Relaxed surfaces of Bi3SbTe6 (P21/m)

Miller indices refer to the conventional cell with roughly a = 13.1 Å, b = 4.4 Å, c = 13.5 Å, beta = 108.6°. A slab's termination, or an adsorbate's site, needn't be the most stable one. Unless it was free, the lattice is the bulk crystal's, which may come from another functional.

A (10-2) slab (12 Bi, 4 Sb and 24 Te atoms), relaxed in r2SCAN+rVV10:
40
Lattice="4.3404 0 0 0 25.0881 0 0 0 25.6118" pbc="T T F"
Te 3.255 11.007 7.248
Te 1.085 25.028 7.648
Te 1.085 7.466 7.812
Te 1.085 20.542 7.838
Sb 3.255 23.067 7.921
Te 3.255 3.769 7.997
Bi 3.255 18.283 8.307
Te 1.085 16.025 8.454
Bi 1.085 12.338 8.793
Bi 3.255 8.814 9.511
Bi 1.085 5.129 9.747
Bi 3.255 1.531 9.888
Te 3.255 23.057 10.743
Bi 1.085 20.825 10.919
Te 1.085 10.592 11.102
Te 3.255 13.749 11.14
Te 3.255 18.502 11.187
Sb 1.085 15.71 11.282
Te 3.255 6.502 11.584
Te 1.085 2.517 11.658
Te 3.255 0.053 13.954
Te 1.085 21.156 14.028
Sb 3.255 11.949 14.33
Te 1.085 9.156 14.425
Te 1.085 13.909 14.471
Te 3.255 17.066 14.509
Bi 3.255 6.834 14.693
Te 1.085 4.601 14.869
Bi 1.085 1.039 15.724
Bi 3.255 22.529 15.864
Bi 1.085 18.844 16.101
Bi 3.255 15.321 16.819
Te 3.255 11.634 17.158
Bi 1.085 9.375 17.305
Te 1.085 23.889 17.615
Sb 1.085 4.591 17.691
Te 3.255 7.116 17.774
Te 3.255 20.192 17.799
Te 3.255 2.63 17.964
Te 1.085 16.651 18.364

A (10-3) slab (18 Bi, 6 Sb and 36 Te atoms), relaxed in r2SCAN+rVV10 with the first 29 atoms held:
60
Lattice="4.3404 0 0 0 36.9302 0 0 0 29.3266" pbc="T T F"
Te 3.255 27.7 11.67
Te 1.085 31.706 11.909
Te 3.255 12.752 12.031
Te 3.255 35.434 12.168
Sb 1.085 14.699 12.492
Te 3.255 17.217 12.901
Bi 1.085 19.534 13.043
Te 3.255 21.738 13.216
Bi 3.255 25.378 13.462
Bi 1.085 29.053 13.506
Bi 3.255 32.785 13.896
Bi 1.085 36.46 13.941
Te 1.085 3.17 14.186
Bi 3.255 5.374 14.359
Te 1.085 7.691 14.501
Sb 3.255 10.209 14.911
Te 1.085 26.404 15.234
Te 1.085 12.156 15.372
Te 3.255 30.132 15.493
Te 1.085 34.138 15.732
Te 3.255 15.462 16.111
Te 1.085 19.468 16.35
Te 3.255 0.514 16.471
Te 3.255 23.196 16.608
Sb 1.085 2.461 16.932
Te 3.255 4.979 17.341
Bi 1.085 7.296 17.484
Te 3.255 9.5 17.656
Bi 3.255 13.14 17.902
Te 3.255 3.207 7.319
Te 1.085 7.11 7.561
Te 3.255 10.8 7.754
Bi 3.255 0.914 9.076
Bi 1.085 4.576 9.13
Bi 3.255 8.182 9.489
Bi 1.085 11.753 9.58
Te 1.085 15.364 9.737
Bi 3.255 17.607 10.018
Te 1.085 19.884 10.013
Sb 3.255 22.448 10.496
Te 1.085 24.388 10.795
Te 1.085 1.777 10.852
Te 3.255 5.541 11.157
Te 1.085 9.483 11.417
Bi 1.085 16.845 18.02
Bi 3.255 20.519 18.37
Bi 1.085 24.203 18.4
Te 1.085 28.089 18.476
Bi 3.255 30.293 18.756
Te 1.085 32.651 18.934
Sb 3.255 35.481 19.405
Te 1.085 14.107 19.7
Te 3.255 17.904 19.927
Te 1.085 0.372 20
Te 1.085 21.868 20.159
Te 3.255 25.432 20.915
Sb 1.085 27.41 21.192
Te 3.255 29.923 21.742
Bi 1.085 32.331 21.794
Te 3.255 34.527 22.102

A (20-5) slab (24 Bi, 8 Sb and 48 Te atoms), relaxed in r2SCAN+rVV10 with the first 37 atoms held:
80
Lattice="4.3404 0 0 0 61.782 0 0 0 27.1166" pbc="T T F"
Te 3.255 13.237 11.377
Bi 1.085 37.021 11.578
Te 1.085 40.669 11.562
Bi 3.255 42.88 11.575
Te 1.085 45.202 11.551
Sb 1.085 15.213 11.697
Bi 1.085 29.602 11.677
Bi 3.255 33.352 11.798
Sb 3.255 47.742 11.778
Te 3.255 17.753 11.924
Bi 1.085 20.074 11.9
Te 3.255 22.285 11.914
Bi 3.255 25.933 11.897
Te 1.085 49.717 12.098
Te 1.085 57.081 12.548
Te 3.255 60.818 12.538
Te 3.255 53.068 12.597
Te 1.085 34.834 13.532
Te 1.085 27.084 13.591
Te 3.255 30.821 13.581
Te 3.255 38.185 14.031
Bi 1.085 0.187 14.232
Te 1.085 3.835 14.216
Bi 3.255 6.046 14.23
Te 1.085 8.367 14.205
Bi 1.085 54.55 14.331
Sb 3.255 10.907 14.433
Sb 1.085 40.16 14.351
Bi 3.255 58.3 14.452
Te 3.255 42.701 14.578
Bi 1.085 45.022 14.554
Te 3.255 47.233 14.568
Bi 3.255 50.881 14.551
Te 1.085 12.883 14.752
Te 1.085 20.246 15.202
Te 3.255 23.983 15.192
Te 3.255 16.233 15.252
Te 3.255 10.976 7.238
Te 1.085 7.281 7.319
Te 3.255 3.36 7.384
Te 1.085 15.686 8.9
Te 1.085 20.212 8.856
Bi 1.085 12.068 8.987
Bi 3.255 17.936 9.023
Bi 1.085 4.867 9.073
Bi 3.255 8.498 9.159
Sb 3.255 22.801 9.15
Bi 3.255 1.208 9.322
Te 1.085 24.758 9.31
Te 3.255 35.94 9.858
Te 3.255 28.127 9.963
Te 1.085 32.126 9.966
Te 1.085 2.223 11.01
Te 3.255 5.984 11.03
Te 1.085 9.945 10.98
Te 3.255 55.774 16.18
Te 1.085 59.861 16.199
Te 1.085 51.917 16.29
Te 1.085 29.064 16.691
Te 3.255 1.333 16.804
Bi 3.255 31.282 16.82
Te 1.085 33.653 16.84
Bi 1.085 25.131 16.896
Sb 1.085 3.292 16.977
Bi 1.085 8.183 17.104
Bi 1.085 17.768 17.056
Bi 3.255 21.45 17.138
Sb 3.255 36.506 17.091
Te 3.255 10.428 17.221
Bi 3.255 14.128 17.226
Te 3.255 5.898 17.264
Te 1.085 38.372 17.557
Te 1.085 22.93 18.823
Te 3.255 18.952 18.882
Te 1.085 15.204 18.96
Te 3.255 26.576 19.307
Sb 1.085 28.565 19.446
Bi 1.085 33.537 19.715
Te 3.255 31.127 19.82
Te 3.255 35.75 19.857

A (20-3) slab (18 Bi, 6 Sb and 36 Te atoms), relaxed in r2SCAN+rVV10 with the first 34 atoms held:
60
Lattice="4.3404 0 0 0 39.4623 0 0 0 30.2976" pbc="T T F"
Te 1.085 30.887 11.71
Bi 3.255 2.064 11.842
Te 3.255 7.224 12.149
Te 1.085 22.217 12.4
Bi 1.085 27.378 12.707
Te 3.255 38.017 12.839
Te 1.085 3.628 13.164
Bi 1.085 35.884 13.421
Te 3.255 18.365 13.527
Te 1.085 15.004 13.948
Bi 3.255 23.903 13.906
Te 3.255 33.655 14.069
Sb 3.255 13.015 14.171
Sb 1.085 31.147 14.533
Te 1.085 10.507 14.636
Bi 1.085 20.259 14.799
Te 3.255 29.158 14.757
Te 1.085 25.797 15.177
Bi 3.255 8.278 15.284
Te 3.255 1.072 15.541
Te 1.085 6.145 15.865
Bi 3.255 16.784 15.997
Te 3.255 21.945 16.305
Te 1.085 36.938 16.555
Bi 1.085 2.636 16.863
Te 3.255 13.275 16.995
Te 1.085 18.349 17.319
Bi 1.085 11.142 17.576
Te 3.255 33.086 17.683
Te 1.085 29.725 18.103
Bi 3.255 38.624 18.061
Te 3.255 8.913 18.224
Sb 3.255 27.736 18.327
Sb 1.085 6.405 18.689
Te 3.255 11.331 7.371
Te 1.085 7.608 8.318
Bi 1.085 12.68 8.846
Te 3.255 3.687 9.375
Te 1.085 0.259 9.711
Bi 3.255 9.138 9.828
Sb 3.255 37.756 10.055
Te 1.085 35.253 10.435
Bi 1.085 5.526 10.622
Te 1.085 11.124 11.217
Bi 3.255 33.055 11.229
Te 3.255 25.848 11.356
Te 1.085 25.202 18.791
Te 3.255 4.465 19.037
Bi 1.085 35.011 19.033
Te 1.085 1.051 19.31
Bi 3.255 22.853 19.467
Te 1.085 20.758 20.017
Bi 3.255 31.526 20.121
Te 3.255 36.716 20.418
Te 3.255 28.032 21.129
Te 1.085 33.059 21.507
Bi 1.085 25.798 21.618
Te 3.255 23.67 22.371
Sb 1.085 21.001 22.845
Te 3.255 19.166 23.203

A (001) slab (6 Bi, 2 Sb and 12 Te atoms), relaxed in r2SCAN+rVV10 with the first 6 atoms held:
20
Lattice="4.3404 0 0 0 13.0187 0 0 0 26.4755" pbc="T T F"
Te 1.085 7.328 11.653
Bi 3.255 0.788 12.352
Te 3.255 11.013 13.244
Te 3.255 4.126 13.825
Bi 1.085 6.139 14.739
Te 1.085 0.85 15.066
Te 1.085 6.461 7.256
Bi 1.085 3.741 8.172
Te 3.255 10.073 8.821
Bi 3.255 7.167 9.435
Te 3.255 3.947 10.145
Te 1.085 0.422 10.308
Bi 1.085 10.389 11.023
Te 3.255 8.313 15.616
Sb 3.255 2.552 16.176
Sb 1.085 10.96 17.02
Te 1.085 4.789 17.411
Bi 3.255 7.124 18.232
Te 3.255 12.367 18.288
Te 1.085 9.067 19.215

A (001) slab (6 Bi, 2 Sb and 12 Te atoms), relaxed in r2SCAN+rVV10 with the first 8 atoms held:
20
Lattice="4.3404 0 0 0 13.0187 0 0 0 26.858" pbc="T T F"
Bi 1.085 6.139 11.633
Te 1.085 0.85 11.96
Te 3.255 8.268 12.557
Sb 3.255 2.523 13.058
Sb 1.085 10.496 13.8
Te 1.085 4.75 14.301
Te 3.255 12.169 14.898
Bi 3.255 6.88 15.225
Te 1.085 0.668 7.239
Bi 1.085 10.105 8.46
Te 1.085 7.366 8.71
Bi 3.255 0.927 9.187
Te 3.255 11.108 10.304
Te 3.255 4.122 10.692
Te 1.085 8.897 16.166
Te 1.085 1.911 16.554
Bi 1.085 12.091 17.671
Te 3.255 5.653 18.148
Bi 3.255 2.913 18.398
Te 3.255 12.35 19.619

A (10-2) slab (18 Bi, 6 Sb and 36 Te atoms), relaxed in r2SCAN+rVV10 with the first 22 atoms held:
60
Lattice="4.3404 0 0 0 25.0881 0 0 0 32.1479" pbc="T T F"
Te 1.085 2.742 11.846
Te 3.255 24.916 13.766
Te 1.085 21.201 14.171
Te 1.085 9.283 14.437
Sb 3.255 11.833 14.394
Te 1.085 13.831 14.503
Te 3.255 17.216 14.645
Bi 3.255 6.977 14.706
Te 1.085 4.777 14.927
Bi 1.085 1.151 15.329
Bi 3.255 22.614 15.936
Bi 1.085 18.873 16.212
Bi 3.255 15.248 16.819
Te 3.255 11.622 17.221
Bi 1.085 9.422 17.442
Te 1.085 24.272 17.503
Te 3.255 2.568 17.645
Te 3.255 7.116 17.711
Sb 1.085 4.566 17.754
Te 3.255 20.286 17.977
Te 1.085 16.571 18.382
Te 3.255 13.657 20.302
Te 3.255 10.983 7.084
Te 1.085 7.39 7.677
Te 1.085 0.003 7.828
Te 1.085 20.516 7.923
Sb 3.255 23.122 7.939
Te 3.255 3.586 8.096
Bi 3.255 18.219 8.349
Te 1.085 15.978 8.458
Bi 1.085 12.274 8.65
Bi 3.255 8.766 9.365
Bi 1.085 5.164 9.708
Bi 3.255 1.559 10.181
Te 3.255 22.961 10.741
Bi 1.085 20.74 10.928
Te 1.085 10.527 10.959
Te 3.255 13.612 11.101
Te 3.255 18.41 11.222
Sb 1.085 15.562 11.275
Te 3.255 6.546 11.493
Te 1.085 9.853 20.655
Sb 3.255 0.837 20.873
Te 1.085 23.077 20.926
Te 1.085 2.787 21.047
Te 3.255 5.873 21.189
Bi 3.255 20.747 21.22
Te 1.085 18.526 21.407
Bi 1.085 14.84 21.967
Bi 3.255 11.235 22.44
Bi 1.085 7.633 22.783
Bi 3.255 4.125 23.498
Te 3.255 0.421 23.69
Bi 1.085 23.268 23.799
Te 1.085 12.813 24.051
Sb 1.085 18.365 24.209
Te 3.255 20.972 24.224
Te 3.255 16.396 24.32
Te 3.255 9.009 24.471
Te 1.085 5.416 25.064
